Relaxed structures from a DFT study of the etch step (*N)2(*NH)Ti(NH2) + HF(g) + H2O(g) → (*N)2(*NH)TiF + H2O(g) + NH3(g) (HF replacing NH2, with H2O as the proton's relay; Ti in place of the reacting Si atom) on β-Si3N4(0001) with 6.0 NH2 and 6.0 NH per nm²

They can include metastable forms, forms that only their symmetry keeps from distorting, and reference structures, such as a clean host or a free molecule. Many lattices were held, and may come from another functional. Learned potentials proposed many of the starting structures, and made any amorphous part.

A slab (1 F, 48 H, 69 N, 1 O, 44 Si and 1 Ti atoms), relaxed in r2SCAN+rVV10 with the first 60 atoms held:
164
Lattice="13.1581 0 0 -6.5791 11.3953 0 0 0 25" pbc="T T F"
H 10.907 0.976 6
H 6.859 1.361 6
H 1.971 1.461 6
H 4.328 4.775 6
H 0.28 5.159 6
H 8.55 5.26 6
H -2.251 8.573 6
H 6.859 8.958 6
H 1.971 9.058 6
H 4.546 1.866 6.36
H -0.657 2.727 6.36
H 9.269 3.005 6.359
H -2.033 5.664 6.36
H 5.922 6.525 6.36
H 2.689 6.803 6.359
H 4.546 9.463 6.36
H -0.657 10.323 6.36
H -3.89 10.602 6.359
N 8.772 0 7.197
Si 10.487 0.212 7.197
Si 7.731 1.379 7.197
Si 1.52 2.207 7.197
N -0.203 2.392 7.197
N 4.609 2.426 7.197
N 8.752 2.779 7.197
N 2.193 3.798 7.197
Si 3.908 4.011 7.197
Si 1.152 5.177 7.197
Si 8.099 6.006 7.197
N -1.97 6.225 7.197
N 6.376 6.191 7.197
N 2.173 6.577 7.197
N -4.386 7.597 7.197
Si -2.672 7.809 7.197
Si 7.731 8.975 7.197
Si 1.52 9.804 7.197
N -0.203 9.989 7.197
N 4.609 10.023 7.197
N -4.406 10.375 7.197
N 4.386 0 8.649
N 10.985 1.02 8.649
N 1.97 1.372 8.649
N 6.783 1.406 8.649
Si 5.059 1.591 8.649
Si -1.152 2.42 8.649
Si 9.251 3.586 8.649
N -2.193 3.799 8.649
N 4.406 4.818 8.649
N 0.203 5.205 8.649
N 8.549 5.171 8.649
Si -1.52 5.389 8.649
Si 5.427 6.218 8.649
Si 2.672 7.384 8.649
N 4.386 7.597 8.649
N -2.173 8.617 8.649
N 1.97 8.969 8.649
N 6.782 9.003 8.649
Si 5.059 9.188 8.649
Si -1.152 10.017 8.649
Si -3.908 11.183 8.649
N 8.769 0.016 10.141
Si 10.495 0.21 10.108
Si 7.729 1.405 10.111
Si 1.512 2.215 10.092
N -0.215 2.394 10.101
N 4.608 2.411 10.096
N 8.758 2.802 10.102
N 2.197 3.807 10.135
Si 3.915 4.004 10.108
Si 1.159 5.194 10.109
Si 8.083 5.998 10.103
N -1.959 6.208 10.096
N 6.359 6.19 10.095
N 2.181 6.598 10.101
N 8.77 7.584 10.133
Si -2.668 7.791 10.098
Si 7.735 8.968 10.097
Si 1.516 9.815 10.099
N -0.208 9.982 10.088
N 4.613 10.015 10.093
N -4.377 10.341 10.07
N 2.005 1.324 11.454
Si 5.039 1.561 11.545
N -2.169 8.595 11.55
Si -1.148 9.982 11.543
Si -3.891 11.16 11.506
N 10.996 1.008 11.567
N 6.772 1.444 11.573
Si -1.134 2.404 11.583
Si 9.261 3.611 11.562
N 4.429 4.792 11.57
N 0.223 5.226 11.566
N 8.539 5.182 11.562
Si -1.496 5.389 11.562
Si 5.417 6.212 11.558
Si 2.665 7.417 11.559
N 4.387 7.604 11.649
N 1.961 8.995 11.556
N 6.797 9.038 11.556
Si 5.074 9.194 11.557
N -2.178 11.357 11.618
N -2.175 3.797 11.662
N 4.368 2.367 12.917
N 8.754 2.741 12.944
N -2.03 6.262 12.932
N 6.436 6.259 12.927
N -0.154 10.004 12.933
N 4.552 10.058 12.939
N -4.427 10.397 12.947
Si 10.47 0.237 13.027
Si 7.722 1.384 13.022
N -0.111 2.37 12.973
Si 8.129 6.041 13.014
N 2.144 6.582 12.954
Si -2.679 7.836 13.018
Si 7.722 9.004 13.023
Si 1.541 9.811 13.027
Si 3.923 4.039 13.059
Si 1.129 5.203 13.05
N 8.757 0.014 13.192
Ti 1.753 2.073 13.183
N 2.225 3.898 13.239
N -4.385 7.641 13.179
H 9.519 2.674 13.62
H -0.409 3.093 13.643
H -2.43 5.629 13.625
H 6.105 6.957 13.595
H 4.144 9.419 13.622
H -3.671 10.348 13.632
H -0.558 10.607 13.645
H 2.866 6.586 13.671
H 4.739 1.946 13.765
N 10.898 1.143 14.43
N 6.708 1.416 14.441
N 0.099 5.089 14.416
N 8.687 5.215 14.423
N -2.235 8.74 14.428
N 6.723 8.927 14.428
N 2.097 9.006 14.448
H 8.407 4.251 14.541
N 4.555 4.708 14.483
H 5.445 5.182 14.485
H 11.866 1.396 14.577
H -0.585 5.816 14.564
H 1.773 8.071 14.649
H -1.245 8.852 14.604
H 6.044 9.663 14.57
H 6.406 2.339 14.743
N 2.042 1.352 15.06
H 1.548 0.47 15.188
H 7.122 0.942 15.235
H 10.44 0.874 15.29
H 3.012 1.157 15.304
H 0.535 4.795 15.281
H 3.955 4.921 15.273
H 8.601 5.734 15.287
H -2.713 8.427 15.265
H 7.201 8.685 15.286
H 2.133 9.573 15.284
H 1.607 2.444 16.068
F 2.644 5.285 16.62
O 1.323 3.23 16.717
H 2.146 4.428 16.685
H 1.268 2.86 17.602

A slab (1 F, 48 H, 69 N, 1 O, 44 Si and 1 Ti atoms), relaxed in r2SCAN+rVV10 with the first 60 atoms held:
164
Lattice="13.1581 0 0 -6.5791 11.3953 0 0 0 25" pbc="T T F"
H 10.907 0.976 6
H 6.859 1.361 6
H 1.971 1.461 6
H 4.328 4.775 6
H 0.28 5.159 6
H 8.55 5.26 6
H -2.251 8.573 6
H 6.859 8.958 6
H 1.971 9.058 6
H 4.546 1.866 6.36
H -0.657 2.727 6.36
H 9.269 3.005 6.359
H -2.033 5.664 6.36
H 5.922 6.525 6.36
H 2.689 6.803 6.359
H 4.546 9.463 6.36
H -0.657 10.323 6.36
H -3.89 10.602 6.359
N 8.772 0 7.197
Si 10.487 0.212 7.197
Si 7.731 1.379 7.197
Si 1.52 2.207 7.197
N -0.203 2.392 7.197
N 4.609 2.426 7.197
N 8.752 2.779 7.197
N 2.193 3.798 7.197
Si 3.908 4.011 7.197
Si 1.152 5.177 7.197
Si 8.099 6.006 7.197
N -1.97 6.225 7.197
N 6.376 6.191 7.197
N 2.173 6.577 7.197
N -4.386 7.597 7.197
Si -2.672 7.809 7.197
Si 7.731 8.975 7.197
Si 1.52 9.804 7.197
N -0.203 9.989 7.197
N 4.609 10.023 7.197
N -4.406 10.375 7.197
N 4.386 0 8.649
N 10.985 1.02 8.649
N 1.97 1.372 8.649
N 6.783 1.406 8.649
Si 5.059 1.591 8.649
Si -1.152 2.42 8.649
Si 9.251 3.586 8.649
N -2.193 3.799 8.649
N 4.406 4.818 8.649
N 0.203 5.205 8.649
N 8.549 5.171 8.649
Si -1.52 5.389 8.649
Si 5.427 6.218 8.649
Si 2.672 7.384 8.649
N 4.386 7.597 8.649
N -2.173 8.617 8.649
N 1.97 8.969 8.649
N 6.782 9.003 8.649
Si 5.059 9.188 8.649
Si -1.152 10.017 8.649
Si -3.908 11.183 8.649
N 8.773 0.011 10.136
Si 10.497 0.208 10.108
Si 7.735 1.398 10.105
Si 1.508 2.213 10.096
N -0.22 2.395 10.104
N 4.614 2.413 10.096
N 8.758 2.8 10.101
N 2.194 3.803 10.134
Si 3.911 4.002 10.105
Si 1.157 5.191 10.112
Si 8.082 6.001 10.102
N -1.958 6.21 10.097
N 6.358 6.187 10.096
N 2.18 6.594 10.096
N 8.77 7.586 10.13
Si -2.668 7.793 10.098
Si 7.736 8.971 10.098
Si 1.515 9.812 10.099
N -0.21 9.985 10.088
N 4.616 10.015 10.093
N -4.374 10.343 10.072
N 1.988 1.321 11.467
Si 5.058 1.572 11.547
N -2.173 8.603 11.548
Si -1.148 9.989 11.546
Si -3.889 11.162 11.511
N 10.993 1.008 11.569
N 6.784 1.429 11.563
Si -1.144 2.409 11.583
Si 9.252 3.614 11.557
N 4.412 4.798 11.566
N 0.221 5.219 11.571
N 8.536 5.186 11.561
Si -1.496 5.391 11.564
Si 5.413 6.21 11.559
Si 2.666 7.41 11.554
N 4.387 7.602 11.644
N 1.96 8.987 11.552
N 6.798 9.038 11.556
Si 5.074 9.191 11.555
N -2.177 11.372 11.633
N -2.185 3.801 11.666
N 4.447 2.417 12.912
N 8.734 2.739 12.936
N 6.427 6.239 12.933
N -2.03 6.266 12.934
N 2.151 6.563 12.938
N -0.154 9.999 12.934
N 4.557 10.056 12.934
Si 10.466 0.226 13.029
Si 7.719 1.366 13.018
N -0.153 2.381 12.995
Si 3.894 4.045 13.042
Si 8.121 6.044 13.013
Si -2.683 7.84 13.016
Si 7.715 9.007 13.029
Si 1.541 9.799 13.025
N -4.423 10.401 12.957
Si 1.13 5.195 13.063
N 8.757 0.003 13.183
Ti 1.713 2.033 13.205
N 2.2 3.86 13.24
N -4.389 7.641 13.173
H -0.431 3.126 13.644
H -2.436 5.635 13.625
H 6.088 6.923 13.612
H 4.175 9.419 13.633
H -3.644 10.297 13.61
H -0.534 10.63 13.636
H 9.454 2.773 13.651
H 2.876 6.569 13.652
H 4.501 1.87 13.764
N 6.719 1.351 14.438
N 4.421 4.865 14.448
N 8.681 5.217 14.426
N -2.25 8.753 14.422
N 6.716 8.919 14.431
N 2.095 8.988 14.44
N 10.933 1.014 14.496
H 11.651 1.726 14.461
N 0.181 5.186 14.473
H 8.325 4.286 14.591
H 5.378 5.151 14.578
H -0.596 5.812 14.597
H 1.748 8.06 14.639
H -1.261 8.891 14.589
H 6.062 9.677 14.574
H 6.267 2.219 14.698
N 2.172 1.304 14.999
H 2.716 0.455 15.114
H 10.199 1.263 15.145
H 0.277 4.511 15.219
H 7.163 0.943 15.25
H 3.907 4.729 15.306
H 8.658 5.769 15.274
H -2.711 8.432 15.265
H 7.224 8.733 15.287
H 2.148 9.556 15.275
H 2.474 1.967 15.708
H 12.348 0.403 15.757
H 0.727 0.736 15.808
O -0.09 0.617 16.384
F -0.505 3.029 16.429
H -0.342 2.046 16.51

A slab (1 F, 48 H, 69 N, 1 O, 44 Si and 1 Ti atoms), relaxed in r2SCAN+rVV10 with the first 60 atoms held:
164
Lattice="13.1581 0 0 -6.5791 11.3953 0 0 0 25" pbc="T T F"
H 10.907 0.976 6
H 6.859 1.361 6
H 1.971 1.461 6
H 4.328 4.775 6
H 0.28 5.159 6
H 8.55 5.26 6
H -2.251 8.573 6
H 6.859 8.958 6
H 1.971 9.058 6
H 4.546 1.866 6.36
H -0.657 2.727 6.36
H 9.269 3.005 6.359
H -2.033 5.664 6.36
H 5.922 6.525 6.36
H 2.689 6.803 6.359
H 4.546 9.463 6.36
H -0.657 10.323 6.36
H -3.89 10.602 6.359
N 8.772 0 7.197
Si 10.487 0.212 7.197
Si 7.731 1.379 7.197
Si 1.52 2.207 7.197
N -0.203 2.392 7.197
N 4.609 2.426 7.197
N 8.752 2.779 7.197
N 2.193 3.798 7.197
Si 3.908 4.011 7.197
Si 1.152 5.177 7.197
Si 8.099 6.006 7.197
N -1.97 6.225 7.197
N 6.376 6.191 7.197
N 2.173 6.577 7.197
N -4.386 7.597 7.197
Si -2.672 7.809 7.197
Si 7.731 8.975 7.197
Si 1.52 9.804 7.197
N -0.203 9.989 7.197
N 4.609 10.023 7.197
N -4.406 10.375 7.197
N 4.386 0 8.649
N 10.985 1.02 8.649
N 1.97 1.372 8.649
N 6.783 1.406 8.649
Si 5.059 1.591 8.649
Si -1.152 2.42 8.649
Si 9.251 3.586 8.649
N -2.193 3.799 8.649
N 4.406 4.818 8.649
N 0.203 5.205 8.649
N 8.549 5.171 8.649
Si -1.52 5.389 8.649
Si 5.427 6.218 8.649
Si 2.672 7.384 8.649
N 4.386 7.597 8.649
N -2.173 8.617 8.649
N 1.97 8.969 8.649
N 6.782 9.003 8.649
Si 5.059 9.188 8.649
Si -1.152 10.017 8.649
Si -3.908 11.183 8.649
N 8.768 0.015 10.142
Si 10.494 0.209 10.107
Si 7.729 1.404 10.111
Si 1.511 2.215 10.092
N -0.216 2.395 10.1
N 4.608 2.411 10.098
N 8.758 2.801 10.103
N 2.196 3.806 10.134
Si 3.914 4.004 10.107
Si 1.159 5.194 10.11
Si 8.085 5.999 10.103
N -1.958 6.209 10.097
N 6.361 6.189 10.093
N 2.181 6.598 10.1
N 8.771 7.584 10.134
Si -2.667 7.791 10.098
Si 7.736 8.969 10.097
Si 1.515 9.813 10.099
N -0.209 9.983 10.088
N 4.614 10.015 10.093
N -4.375 10.34 10.07
N 1.999 1.321 11.454
Si 5.041 1.564 11.549
Si -1.148 9.985 11.543
Si -3.89 11.16 11.506
N 10.994 1.009 11.565
N 6.773 1.445 11.574
Si -1.138 2.406 11.579
Si 9.26 3.611 11.562
N 4.425 4.796 11.566
N 0.224 5.226 11.568
N 8.541 5.183 11.562
Si -1.495 5.389 11.564
Si 5.419 6.213 11.555
Si 2.667 7.414 11.559
N 4.388 7.604 11.645
N -2.168 8.596 11.551
N 1.959 8.991 11.557
N 6.799 9.039 11.557
Si 5.075 9.194 11.556
N -2.178 11.361 11.62
N -2.177 3.798 11.662
N 4.378 2.373 12.926
N 8.755 2.742 12.946
N -2.022 6.261 12.936
N 6.439 6.257 12.922
N -0.154 10.01 12.933
N 4.553 10.057 12.938
N -4.422 10.394 12.948
Si 10.47 0.236 13.025
Si 7.723 1.385 13.024
N -0.121 2.372 12.97
Si 3.918 4.044 13.049
Si 8.13 6.041 13.014
N 2.159 6.573 12.953
Si -2.675 7.834 13.02
Si 7.724 9.002 13.024
Si 1.541 9.813 13.024
Si 1.134 5.201 13.052
N 8.758 0.015 13.191
Ti 1.739 2.065 13.184
N 2.221 3.886 13.232
N -4.382 7.639 13.181
H 9.518 2.679 13.622
H -0.426 3.086 13.645
H -2.416 5.629 13.633
H 2.913 6.525 13.64
H 6.092 6.932 13.606
H 4.14 9.419 13.621
H -3.663 10.341 13.629
H -0.552 10.625 13.638
H 4.72 1.931 13.775
N 10.9 1.137 14.433
N 6.713 1.406 14.445
N 4.494 4.841 14.44
N 0.133 5.098 14.437
N 8.683 5.214 14.425
N -2.228 8.737 14.428
N 6.728 8.93 14.43
N 2.098 9.001 14.441
H 8.402 4.25 14.541
H 5.461 5.129 14.468
H 11.874 1.362 14.586
H -0.552 5.815 14.619
H 1.795 8.05 14.602
H -1.238 8.864 14.59
H 6.043 9.659 14.57
H 6.395 2.32 14.752
H 1.553 0.407 15.147
N 1.969 1.332 15.057
H 7.125 0.934 15.24
H 10.443 0.84 15.285
H 4.159 4.504 15.339
H 0.547 4.714 15.28
H 8.589 5.733 15.289
H -2.69 8.416 15.27
H 7.201 8.681 15.288
H 2.083 9.55 15.289
H 2.921 1.247 15.411
H 1.442 2.407 16.044
O 1.297 3.235 16.688
H 2.725 3.476 16.943
F 3.709 3.56 16.998
H 0.843 2.907 17.47

A slab (1 F, 43 H, 68 N, 44 Si and 1 Ti atoms), relaxed in r2SCAN+rVV10 with the first 60 atoms held:
157
Lattice="13.1581 0 0 -6.5791 11.3953 0 0 0 25" pbc="T T F"
H 10.907 0.976 6
H 6.859 1.361 6
H 1.971 1.461 6
H 4.328 4.775 6
H 0.28 5.159 6
H 8.55 5.26 6
H -2.251 8.573 6
H 6.859 8.958 6
H 1.971 9.058 6
H 4.546 1.866 6.36
H -0.657 2.727 6.36
H 9.269 3.005 6.359
H -2.033 5.664 6.36
H 5.922 6.525 6.36
H 2.689 6.803 6.359
H 4.546 9.463 6.36
H -0.657 10.323 6.36
H -3.89 10.602 6.359
N 8.772 0 7.197
Si 10.487 0.212 7.197
Si 7.731 1.379 7.197
Si 1.52 2.207 7.197
N -0.203 2.392 7.197
N 4.609 2.426 7.197
N 8.752 2.779 7.197
N 2.193 3.798 7.197
Si 3.908 4.011 7.197
Si 1.152 5.177 7.197
Si 8.099 6.006 7.197
N -1.97 6.225 7.197
N 6.376 6.191 7.197
N 2.173 6.577 7.197
N -4.386 7.597 7.197
Si -2.672 7.809 7.197
Si 7.731 8.975 7.197
Si 1.52 9.804 7.197
N -0.203 9.989 7.197
N 4.609 10.023 7.197
N -4.406 10.375 7.197
N 4.386 0 8.649
N 10.985 1.02 8.649
N 1.97 1.372 8.649
N 6.783 1.406 8.649
Si 5.059 1.591 8.649
Si -1.152 2.42 8.649
Si 9.251 3.586 8.649
N -2.193 3.799 8.649
N 4.406 4.818 8.649
N 0.203 5.205 8.649
N 8.549 5.171 8.649
Si -1.52 5.389 8.649
Si 5.427 6.218 8.649
Si 2.672 7.384 8.649
N 4.386 7.597 8.649
N -2.173 8.617 8.649
N 1.97 8.969 8.649
N 6.782 9.003 8.649
Si 5.059 9.188 8.649
Si -1.152 10.017 8.649
Si -3.908 11.183 8.649
N 8.77 0.012 10.137
Si 10.495 0.207 10.106
Si 7.733 1.401 10.108
Si 1.511 2.216 10.093
N -0.216 2.395 10.102
N 4.613 2.413 10.099
N 8.759 2.8 10.101
N 2.196 3.807 10.133
Si 3.914 4.002 10.105
Si 1.158 5.193 10.107
Si 8.084 5.999 10.103
N -1.96 6.21 10.095
N 6.359 6.187 10.095
N 2.18 6.597 10.098
N 8.771 7.584 10.131
Si -2.668 7.793 10.099
Si 7.736 8.969 10.098
Si 1.512 9.813 10.098
N -0.212 9.985 10.09
N 4.615 10.014 10.093
N -4.378 10.345 10.074
N 2 1.331 11.463
Si -1.151 9.988 11.549
Si -3.892 11.161 11.514
N 10.993 1.008 11.564
N 6.781 1.438 11.568
Si 5.053 1.569 11.551
Si -1.143 2.406 11.578
Si 9.257 3.609 11.562
N 4.42 4.796 11.567
N 0.218 5.224 11.564
N 8.538 5.181 11.562
Si -1.502 5.391 11.561
Si 5.419 6.212 11.558
Si 2.667 7.415 11.556
N 4.387 7.601 11.645
N -2.171 8.599 11.551
N 1.96 8.99 11.553
N 6.798 9.026 11.554
Si 5.077 9.191 11.555
N -2.179 11.369 11.631
N -2.181 3.799 11.659
N 4.423 2.403 12.921
N 8.755 2.737 12.945
N 6.431 6.242 12.933
N -2.023 6.264 12.934
N 2.154 6.571 12.948
N -0.152 10.005 12.934
N 4.559 10.055 12.934
N -4.448 10.401 12.945
Si 10.474 0.231 13.025
Si 7.725 1.377 13.02
N -0.139 2.376 12.979
Si 3.904 4.044 13.041
Si 1.133 5.197 13.038
Si 8.126 6.039 13.014
Si -2.68 7.84 13.023
Si 7.719 9.001 13.026
Si 1.542 9.811 13.021
N 8.763 0.01 13.186
Ti 1.714 2.053 13.191
N 2.211 3.883 13.233
N -4.387 7.636 13.175
H 9.518 2.675 13.621
H -2.428 5.633 13.627
H 2.907 6.532 13.634
H 6.093 6.929 13.609
H 4.17 9.419 13.631
H -0.54 10.629 13.639
H -0.469 3.062 13.666
H -3.76 10.445 13.695
H 4.524 1.865 13.775
N 10.9 1.126 14.439
N 6.717 1.363 14.435
N 4.444 4.869 14.446
N 0.125 5.111 14.435
N 8.688 5.21 14.422
N -2.233 8.731 14.431
N 6.719 8.911 14.432
N 2.1 8.996 14.438
H 8.408 4.246 14.542
H 5.416 5.129 14.539
H 11.88 1.308 14.606
H -0.552 5.844 14.592
H 1.775 8.052 14.597
H -1.251 8.878 14.612
H 6.087 9.687 14.582
H 6.282 2.241 14.69
F 2.17 1.344 14.807
H 7.177 0.974 15.249
H 10.434 0.821 15.283
H 4.019 4.589 15.319
H 0.602 4.844 15.286
H 8.614 5.732 15.285
H -2.731 8.473 15.272
H 7.24 8.713 15.278
H 2.074 9.548 15.285
